Relaxed structures from a DFT study of the reaction O-SiMe3* + AlMe3 → O-AlMe2* + SiMe4 (inhibitor's displacement; following O-H* + SiMe3(NMe2) → O-SiMe3* + HNMe2; the grafted Si is bonded to one O of the surface) on hydroxylated α-Al2O3(0001), with 15.3 bridging OH per nm²

They can include metastable forms and reference structures, such as a clean host or a free molecule. Learned potentials proposed many of the starting structures, and made any amorphous part.

A slab (Al50C2H26O84), relaxed in r2SCAN+rVV10 with the first 35 atoms held:
162
Lattice="12.5758 0 0 -6.2879 10.891 0 0 0 25" pbc="T T F"
Al 0.001 0 6
Al 8.085 1.556 6
Al 3.594 3.112 6
Al -0.897 4.668 6
Al 7.187 6.224 6
Al 2.696 7.78 6
Al -1.796 9.335 6
O 11.002 0.59 6.137
O 1.299 1.069 6.137
O 3.871 1.453 6.137
O 6.511 2.146 6.137
O 9.383 2.625 6.137
O -0.621 3.009 6.137
O 2.019 3.702 6.137
O 4.892 4.181 6.137
O 7.464 4.565 6.137
O -2.472 5.258 6.137
O 0.401 5.737 6.137
O 2.972 6.121 6.137
O 5.612 6.814 6.137
O -4.091 7.293 6.137
O -1.519 7.677 6.137
O 1.121 8.369 6.137
O 3.994 8.848 6.137
O 6.565 9.233 6.137
O -3.37 9.925 6.137
O -0.498 10.404 6.137
O 2.074 10.788 6.137
Al 5.39 1.038 7.002
Al 0.899 2.594 7.002
Al 8.984 4.149 7.002
Al 4.492 5.705 7.002
Al 0.001 7.261 7.002
Al -4.49 8.817 7.002
Al 3.594 10.373 7.002
Al 2.695 0.519 7.283
Al 10.78 2.073 7.28
Al 6.29 3.63 7.281
Al 1.798 5.189 7.281
Al -2.695 6.743 7.278
Al 5.39 8.299 7.282
Al 0.9 9.854 7.28
O 4.275 0.068 8.284
O 6.788 0.558 8.277
O 9.598 0.931 8.277
O -0.212 1.621 8.278
O 2.298 2.122 8.29
O 5.108 2.491 8.286
O 7.868 3.174 8.281
O 10.378 3.669 8.271
O 0.62 4.046 8.284
O 3.38 4.728 8.285
O 5.89 5.221 8.281
O 8.697 5.599 8.277
O -1.12 6.29 8.271
O 1.4 6.784 8.277
O 4.207 7.152 8.279
O 6.972 7.845 8.278
O -3.092 8.34 8.276
O -0.285 8.713 8.28
O 2.476 9.399 8.278
O 4.994 9.894 8.275
O -4.773 10.271 8.279
Al -0.907 4.666 9.137
Al 7.189 6.223 9.149
Al 0.002 0 9.151
Al 8.088 1.549 9.152
Al 3.601 3.111 9.159
Al 2.698 7.782 9.163
Al -1.799 9.335 9.154
Al 5.391 1.032 9.615
Al 0.899 2.597 9.617
Al 8.975 4.144 9.61
Al 4.495 5.706 9.611
Al -0.01 7.274 9.6
Al -4.491 8.817 9.611
Al 3.592 10.366 9.613
O -0.635 3.228 10.441
O 0.188 5.64 10.435
O 8.361 0.113 10.462
O 11.19 0.475 10.462
O 1.119 0.972 10.472
O 3.866 1.679 10.468
O 6.699 2.027 10.465
O 9.196 2.514 10.464
O 2.22 3.614 10.504
O 4.698 4.084 10.503
O 7.46 4.784 10.466
O -2.296 5.141 10.461
O 2.97 6.32 10.459
O 5.808 6.7 10.453
O 8.304 7.185 10.462
O -1.525 7.899 10.459
O 1.305 8.236 10.475
O 3.8 8.735 10.454
O 6.568 9.461 10.458
O -3.184 9.812 10.469
O -0.679 10.293 10.469
Al 1.734 5.231 11.322
Al 2.699 0.51 11.394
Al 10.78 2.065 11.384
Al 6.305 3.618 11.384
Al -2.69 6.736 11.388
Al 5.39 8.305 11.372
Al 0.913 9.836 11.39
Al 12.557 0.021 11.726
Al 8.066 1.563 11.726
Al 3.58 3.112 11.743
Al -0.932 4.671 11.703
Al 7.167 6.251 11.718
Al -1.808 9.346 11.727
Al 2.662 7.749 11.763
O 0.638 4.183 12.485
O 4.262 7.332 12.509
O 6.946 0.427 12.613
H 4.835 0.585 12.646
O 9.609 1.094 12.562
O -0.421 1.544 12.621
O 2.458 2 12.632
H 0.325 2.168 12.638
O 5.138 2.63 12.554
O 7.665 3.092 12.626
O -2.045 3.549 12.604
O 6.033 5.111 12.611
O 8.704 5.763 12.565
O -1.31 6.191 12.615
O 6.771 7.77 12.616
O -2.934 8.214 12.61
H 7.527 8.381 12.648
O -0.264 8.854 12.561
O 2.273 9.295 12.63
O 5.137 9.786 12.597
O -4.764 10.437 12.568
O -2.212 10.869 12.627
H 8.424 3.701 12.652
H 4.206 5.103 12.711
O 1.682 6.544 12.68
H -0.554 6.801 12.654
H 3.045 9.886 12.653
O 3.349 4.624 12.845
H 7.341 0.135 13.439
H -1.669 3.276 13.444
H 0.698 4.374 13.431
H 6.416 4.834 13.447
H 4.443 7.486 13.436
H -2.555 7.937 13.447
H 5.486 9.487 13.44
H 9.792 1.317 13.474
H 2.843 1.702 13.459
H 5.341 2.805 13.472
H 8.874 6.012 13.473
H -0.076 9.067 13.475
H -4.608 10.678 13.481
Al 2.43 5.728 14.075
H 4.736 6.544 15.099
H 1.271 3.6 15.203
H 0.109 4.923 15.15
H 3.504 7.8 15.227
C 1.178 4.692 15.253
C 3.667 6.715 15.276
H 1.433 4.965 16.281
H 3.489 6.436 16.318

A slab (Al50C2H26O84), relaxed in r2SCAN+rVV10 with the first 35 atoms held:
162
Lattice="12.5758 0 0 -6.2879 10.891 0 0 0 25" pbc="T T F"
Al 0.001 0 6
Al 8.085 1.556 6
Al 3.594 3.112 6
Al -0.897 4.668 6
Al 7.187 6.224 6
Al 2.696 7.78 6
Al -1.796 9.335 6
O 11.002 0.59 6.137
O 1.299 1.069 6.137
O 3.871 1.453 6.137
O 6.511 2.146 6.137
O 9.383 2.625 6.137
O -0.621 3.009 6.137
O 2.019 3.702 6.137
O 4.892 4.181 6.137
O 7.464 4.565 6.137
O -2.472 5.258 6.137
O 0.401 5.737 6.137
O 2.972 6.121 6.137
O 5.612 6.814 6.137
O -4.091 7.293 6.137
O -1.519 7.677 6.137
O 1.121 8.369 6.137
O 3.994 8.848 6.137
O 6.565 9.233 6.137
O -3.37 9.925 6.137
O -0.498 10.404 6.137
O 2.074 10.788 6.137
Al 5.39 1.038 7.002
Al 0.899 2.594 7.002
Al 8.984 4.149 7.002
Al 4.492 5.705 7.002
Al 0.001 7.261 7.002
Al -4.49 8.817 7.002
Al 3.594 10.373 7.002
Al 2.695 0.519 7.282
Al 10.78 2.073 7.28
Al 6.29 3.63 7.28
Al 1.798 5.189 7.281
Al -2.695 6.743 7.279
Al 5.39 8.299 7.281
Al 0.9 9.854 7.28
O 4.276 0.068 8.284
O 6.788 0.558 8.277
O 9.598 0.931 8.277
O -0.212 1.621 8.278
O 2.298 2.122 8.289
O 5.108 2.491 8.285
O 7.868 3.174 8.28
O 10.379 3.669 8.272
O 0.62 4.046 8.284
O 3.38 4.729 8.284
O 5.89 5.221 8.28
O 8.698 5.599 8.277
O -1.119 6.29 8.272
O 1.4 6.784 8.278
O 4.208 7.152 8.279
O 6.973 7.845 8.277
O -3.092 8.34 8.277
O -0.285 8.713 8.28
O 2.476 9.399 8.279
O 4.994 9.894 8.275
O -4.772 10.271 8.278
Al -0.906 4.666 9.139
Al 7.189 6.223 9.149
Al 0.002 0 9.151
Al 8.088 1.55 9.151
Al 3.601 3.112 9.156
Al 2.699 7.782 9.163
Al -1.798 9.335 9.154
Al 5.391 1.031 9.614
Al 0.899 2.597 9.617
Al 8.977 4.145 9.61
Al 4.495 5.707 9.609
Al -0.01 7.274 9.601
Al -4.49 8.817 9.611
Al 3.592 10.366 9.613
O -0.633 3.229 10.444
O 0.19 5.64 10.438
O 8.361 0.114 10.462
O 11.19 0.476 10.462
O 1.119 0.971 10.472
O 3.866 1.678 10.468
O 6.698 2.027 10.465
O 9.196 2.514 10.464
O 2.221 3.613 10.502
O 4.699 4.083 10.5
O 7.461 4.784 10.465
O -2.295 5.141 10.463
O 2.971 6.321 10.458
O 5.808 6.7 10.452
O 8.304 7.185 10.462
O -1.524 7.899 10.459
O 1.305 8.237 10.476
O 3.8 8.736 10.453
O 6.568 9.461 10.457
O -3.184 9.812 10.469
O -0.679 10.294 10.469
Al 1.737 5.23 11.324
Al 2.699 0.509 11.394
Al 10.781 2.067 11.384
Al 6.305 3.618 11.381
Al -2.69 6.736 11.389
Al 5.39 8.306 11.372
Al 0.913 9.836 11.392
Al 12.557 0.022 11.726
Al 8.067 1.564 11.725
Al 3.579 3.108 11.738
Al -0.927 4.673 11.708
Al 7.165 6.25 11.716
Al -1.809 9.346 11.726
Al 2.662 7.752 11.763
O 0.644 4.189 12.493
O 4.261 7.335 12.507
O 6.947 0.428 12.615
H 4.833 0.587 12.647
O 9.609 1.095 12.562
O -0.421 1.546 12.622
O 2.456 2 12.628
H 0.327 2.167 12.639
O 5.137 2.629 12.552
O 7.664 3.093 12.625
O -2.045 3.55 12.603
O 6.028 5.111 12.608
O 8.7 5.763 12.568
O -1.311 6.192 12.617
O 6.771 7.77 12.616
O -2.935 8.214 12.611
H 7.527 8.379 12.647
O -0.266 8.856 12.564
O 2.274 9.298 12.63
O 5.138 9.787 12.597
O -4.764 10.437 12.567
O -2.212 10.869 12.628
H 8.421 3.703 12.651
H 4.209 5.097 12.7
O 1.684 6.547 12.681
H -0.557 6.804 12.661
H 3.045 9.89 12.65
O 3.348 4.622 12.83
H 7.345 0.138 13.44
H -1.676 3.275 13.445
H 0.713 4.375 13.442
H 6.409 4.834 13.446
H 4.446 7.482 13.435
H -2.552 7.933 13.445
H 5.487 9.485 13.439
H 9.789 1.317 13.474
H 2.831 1.707 13.462
H 5.337 2.806 13.47
H 8.859 6.019 13.477
H -0.091 9.09 13.475
H -4.604 10.67 13.481
Al 2.442 5.725 14.062
H 0.338 4.17 15.107
H 4.771 6.525 15.056
C 1.247 4.741 15.329
C 3.704 6.665 15.276
H 3.52 7.748 15.301
H 1.891 4.058 15.896
H 0.932 5.51 16.045
H 3.563 6.316 16.303

A slab (Al50C2H26O84), relaxed in r2SCAN+rVV10 with the first 35 atoms held:
162
Lattice="12.5758 0 0 -6.2879 10.891 0 0 0 25" pbc="T T F"
Al 0.001 0 6
Al 8.085 1.556 6
Al 3.594 3.112 6
Al -0.897 4.668 6
Al 7.187 6.224 6
Al 2.696 7.78 6
Al -1.796 9.335 6
O 11.002 0.59 6.137
O 1.299 1.069 6.137
O 3.871 1.453 6.137
O 6.511 2.146 6.137
O 9.383 2.625 6.137
O -0.621 3.009 6.137
O 2.019 3.702 6.137
O 4.892 4.181 6.137
O 7.464 4.565 6.137
O -2.472 5.258 6.137
O 0.401 5.737 6.137
O 2.972 6.121 6.137
O 5.612 6.814 6.137
O -4.091 7.293 6.137
O -1.519 7.677 6.137
O 1.121 8.369 6.137
O 3.994 8.848 6.137
O 6.565 9.233 6.137
O -3.37 9.925 6.137
O -0.498 10.404 6.137
O 2.074 10.788 6.137
Al 5.39 1.038 7.002
Al 0.899 2.594 7.002
Al 8.984 4.149 7.002
Al 4.492 5.705 7.002
Al 0.001 7.261 7.002
Al -4.49 8.817 7.002
Al 3.594 10.373 7.002
Al 2.695 0.519 7.283
Al 10.78 2.073 7.28
Al 6.29 3.63 7.281
Al 1.798 5.189 7.281
Al -2.695 6.743 7.278
Al 5.39 8.299 7.282
Al 0.9 9.854 7.28
O 4.275 0.068 8.284
O 6.788 0.558 8.277
O 9.598 0.931 8.277
O -0.212 1.621 8.278
O 2.298 2.122 8.289
O 5.108 2.491 8.286
O 7.868 3.174 8.281
O 10.378 3.669 8.271
O 0.62 4.046 8.284
O 3.38 4.728 8.284
O 5.89 5.221 8.281
O 8.697 5.599 8.277
O -1.119 6.29 8.271
O 1.4 6.784 8.278
O 4.208 7.152 8.279
O 6.972 7.845 8.277
O -3.092 8.34 8.276
O -0.285 8.713 8.28
O 2.476 9.399 8.279
O 4.994 9.894 8.275
O -4.773 10.271 8.279
Al -0.906 4.666 9.137
Al 7.189 6.223 9.149
Al 0.001 0 9.151
Al 8.088 1.549 9.152
Al 3.601 3.111 9.158
Al 2.698 7.782 9.163
Al -1.798 9.335 9.154
Al 5.391 1.032 9.614
Al 0.899 2.597 9.617
Al 8.976 4.144 9.61
Al 4.495 5.706 9.61
Al -0.01 7.274 9.6
Al -4.491 8.817 9.611
Al 3.592 10.366 9.613
O -0.635 3.228 10.441
O 0.189 5.64 10.437
O 8.361 0.113 10.463
O 11.19 0.476 10.462
O 1.119 0.971 10.472
O 3.867 1.678 10.468
O 6.698 2.027 10.465
O 9.196 2.514 10.464
O 2.22 3.613 10.504
O 4.698 4.083 10.501
O 7.46 4.784 10.465
O -2.296 5.141 10.461
O 2.97 6.32 10.459
O 5.808 6.7 10.453
O 8.304 7.186 10.462
O -1.525 7.899 10.459
O 1.305 8.236 10.476
O 3.8 8.736 10.454
O 6.568 9.461 10.457
O -3.184 9.811 10.469
O -0.679 10.293 10.469
Al 1.736 5.23 11.325
Al 2.699 0.509 11.394
Al 10.78 2.066 11.384
Al 6.304 3.618 11.383
Al -2.69 6.736 11.388
Al 5.39 8.306 11.372
Al 0.913 9.836 11.391
Al 12.557 0.021 11.726
Al 8.066 1.563 11.726
Al 3.579 3.11 11.741
Al -0.931 4.672 11.703
Al 7.166 6.25 11.717
Al -1.808 9.346 11.726
Al 2.662 7.75 11.764
O 0.638 4.184 12.487
O 4.262 7.333 12.508
O 6.945 0.428 12.613
H 4.834 0.586 12.646
O 9.609 1.095 12.563
O -0.421 1.545 12.621
O 2.457 2 12.631
H 0.325 2.167 12.639
O 5.136 2.63 12.554
O 7.664 3.093 12.625
O -2.044 3.55 12.604
O 6.031 5.111 12.609
O 8.702 5.763 12.566
O -1.31 6.191 12.616
O 6.771 7.77 12.616
O -2.934 8.214 12.61
H 7.526 8.381 12.647
O -0.264 8.854 12.562
O 2.273 9.296 12.63
O 5.137 9.786 12.597
O -4.763 10.436 12.567
O -2.212 10.869 12.628
H 8.422 3.702 12.652
H 4.204 5.102 12.705
O 1.685 6.545 12.683
H -0.555 6.803 12.655
H 3.044 9.888 12.653
O 3.347 4.623 12.838
H 7.337 0.14 13.441
H -1.669 3.278 13.445
H 0.696 4.376 13.432
H 6.414 4.834 13.446
H 4.444 7.483 13.435
H -2.551 7.935 13.445
H 5.485 9.487 13.44
H 9.79 1.321 13.474
H 2.84 1.702 13.46
H 5.336 2.81 13.471
H 8.866 6.02 13.474
H -0.079 9.073 13.475
H -4.604 10.669 13.481
Al 2.435 5.726 14.075
H 4.761 6.498 15.071
H 1.246 3.605 15.193
H 0.116 4.957 15.167
C 1.18 4.698 15.256
C 3.699 6.684 15.273
H 3.555 7.773 15.251
H 1.454 4.953 16.284
H 3.536 6.386 16.312

A slab (Al50C2H26O84), relaxed in r2SCAN+rVV10 with the first 35 atoms held:
162
Lattice="12.5758 0 0 -6.2879 10.891 0 0 0 25" pbc="T T F"
Al 0.001 0 6
Al 8.085 1.556 6
Al 3.594 3.112 6
Al -0.897 4.668 6
Al 7.187 6.224 6
Al 2.696 7.78 6
Al -1.796 9.335 6
O 11.002 0.59 6.137
O 1.299 1.069 6.137
O 3.871 1.453 6.137
O 6.511 2.146 6.137
O 9.383 2.625 6.137
O -0.621 3.009 6.137
O 2.019 3.702 6.137
O 4.892 4.181 6.137
O 7.464 4.565 6.137
O -2.472 5.258 6.137
O 0.401 5.737 6.137
O 2.972 6.121 6.137
O 5.612 6.814 6.137
O -4.091 7.293 6.137
O -1.519 7.677 6.137
O 1.121 8.369 6.137
O 3.994 8.848 6.137
O 6.565 9.233 6.137
O -3.37 9.925 6.137
O -0.498 10.404 6.137
O 2.074 10.788 6.137
Al 5.39 1.038 7.002
Al 0.899 2.594 7.002
Al 8.984 4.149 7.002
Al 4.492 5.705 7.002
Al 0.001 7.261 7.002
Al -4.49 8.817 7.002
Al 3.594 10.373 7.002
Al 2.694 0.52 7.28
Al 10.781 2.076 7.285
Al 6.289 3.631 7.28
Al 1.797 5.185 7.283
Al -2.694 6.741 7.281
Al 5.393 8.299 7.28
Al 0.898 9.855 7.277
O 4.273 0.066 8.273
O 6.792 0.558 8.279
O 9.595 0.929 8.286
O -0.218 1.624 8.283
O 2.296 2.118 8.28
O 5.106 2.488 8.281
O 7.87 3.174 8.282
O 10.384 3.669 8.283
O 0.615 4.048 8.282
O 3.379 4.733 8.278
O 5.892 5.224 8.273
O 8.701 5.598 8.277
O -1.112 6.288 8.283
O 1.397 6.786 8.278
O 4.21 7.157 8.277
O 6.972 7.844 8.277
O -3.093 8.338 8.272
O -0.28 8.713 8.278
O 2.479 9.401 8.277
O 4.991 9.894 8.283
O -4.777 10.269 8.277
Al 7.19 6.218 9.149
Al 2.697 7.779 9.124
Al -1.798 9.334 9.136
Al 0.005 0.006 9.156
Al 8.084 1.555 9.154
Al 3.588 3.115 9.157
Al -0.893 4.668 9.16
Al 5.38 1.048 9.604
Al 0.902 2.605 9.625
Al 8.985 4.144 9.614
Al 4.494 5.696 9.612
Al -0.001 7.257 9.618
Al -4.497 8.814 9.608
Al 3.597 10.372 9.615
O 2.957 6.328 10.441
O 5.811 6.695 10.447
O -0.697 10.306 10.444
O 8.367 0.09 10.491
O 11.185 0.476 10.476
O 1.107 0.964 10.467
O 3.864 1.676 10.46
O 6.702 2.016 10.473
O 9.2 2.506 10.471
O -0.616 3.236 10.478
O 2.199 3.6 10.485
O 4.714 4.069 10.462
O 7.467 4.777 10.464
O -2.286 5.141 10.468
O 0.219 5.642 10.487
O 8.303 7.183 10.46
O -1.525 7.903 10.453
O 1.315 8.278 10.471
O 3.799 8.744 10.474
O 6.563 9.456 10.462
O -3.195 9.816 10.457
Al 0.859 9.854 11.347
Al 2.686 0.521 11.389
Al 10.788 2.072 11.4
Al 6.294 3.617 11.392
Al -2.694 6.737 11.385
Al 5.413 8.293 11.38
Al 1.794 5.214 11.486
Al 12.546 0.015 11.735
Al 8.08 1.561 11.732
Al 3.569 3.132 11.721
Al -0.916 4.69 11.732
Al 7.168 6.233 11.719
Al 2.713 7.721 11.65
Al -1.843 9.355 11.695
O 4.272 7.295 12.478
O -0.288 8.903 12.533
O 6.974 0.397 12.604
H 4.799 0.617 12.639
O 9.613 1.087 12.586
O -0.42 1.54 12.635
O 2.437 1.997 12.6
O 5.115 2.636 12.564
O 7.663 3.078 12.633
O -2.045 3.554 12.614
O 0.611 4.254 12.625
O 3.186 4.633 12.633
O 6.048 5.099 12.61
O 8.71 5.762 12.565
O -1.329 6.216 12.623
H -0.571 6.824 12.637
O 6.781 7.762 12.616
O -2.948 8.225 12.6
H 7.544 8.364 12.644
O 5.129 9.766 12.619
O -4.772 10.43 12.565
O -2.223 10.871 12.616
H 0.34 2.145 12.672
H 8.416 3.693 12.663
H 3.918 5.266 12.681
O 1.625 6.716 12.691
O 2.285 9.154 12.836
H 3.072 9.731 12.92
H -1.648 3.284 13.446
H 6.436 4.827 13.445
H 4.435 7.353 13.42
H -2.568 7.961 13.442
H -0.264 9.216 13.441
H 5.521 9.447 13.437
H 7.303 0.157 13.472
H 9.78 1.371 13.484
H 2.792 1.739 13.453
H 5.264 2.911 13.469
H 0.768 4.63 13.494
H 8.877 6.015 13.472
H -4.597 10.66 13.477
Al 1.784 7.751 14.118
H -0.699 7.586 14.934
H 3.871 6.528 15.153
H 4.12 8.273 15.232
C 3.358 7.485 15.309
C 0.199 8.122 15.259
H -0.085 9.178 15.373
H 0.417 7.786 16.277
H 3.047 7.488 16.358

A molecule (C4H12Si), relaxed in r2SCAN+rVV10:
17
C4H12Si
Si 0 0 0
C -0.564 -1.188 1.333
H -1.09 -2.045 0.905
H 0.283 -1.575 1.906
H -1.243 -0.702 2.037
C 1.19 -0.873 -1.153
H 1.519 -0.212 -1.958
H 0.727 -1.748 -1.614
H 2.081 -1.214 -0.62
C -1.485 0.597 -0.972
H -1.996 -0.232 -1.467
H -1.193 1.313 -1.744
H -2.211 1.091 -0.322
C 0.859 1.464 0.791
H 1.717 1.146 1.388
H 0.182 2.011 1.452
H 1.223 2.166 0.037
